Relaxed crystal structures

Al2O3 (Cmcm), relaxed in r2SCAN+rVV10:
{"group": "Cmcm", "cell": {"a": 2.647, "b": 8.834, "c": 6.945}, "sites": [["Al", "4a", 0, 0, 0], ["Al", "4c", 0, 0.2461, 0.25], ["O", "4c", 0, 0.894, 0.25], ["O", "8f", 0, 0.3651, 0.5777]]}

SrCa2Al2O6 (R-3m), relaxed in r2SCAN+rVV10:
{"group": "R-3m", "cell": {"a": 10.917, "c": 13.37}, "sites": [["Ca", "3a", 0, 0, 0], ["Ca", "6c", 0, 0, 0.2352], ["Sr", "9e", 0.5, 0, 0], ["Ca", "9d", 0.5, 0, 0.5], ["Al", "18h", 0.155, 0.845, 0.5667], ["O", "18g", 0.2634, 0, 0.5], ["O", "18h", 0.1112, 0.8888, 0.6821], ["O", "18h", 0.2452, 0.7548, 0.5475]]}
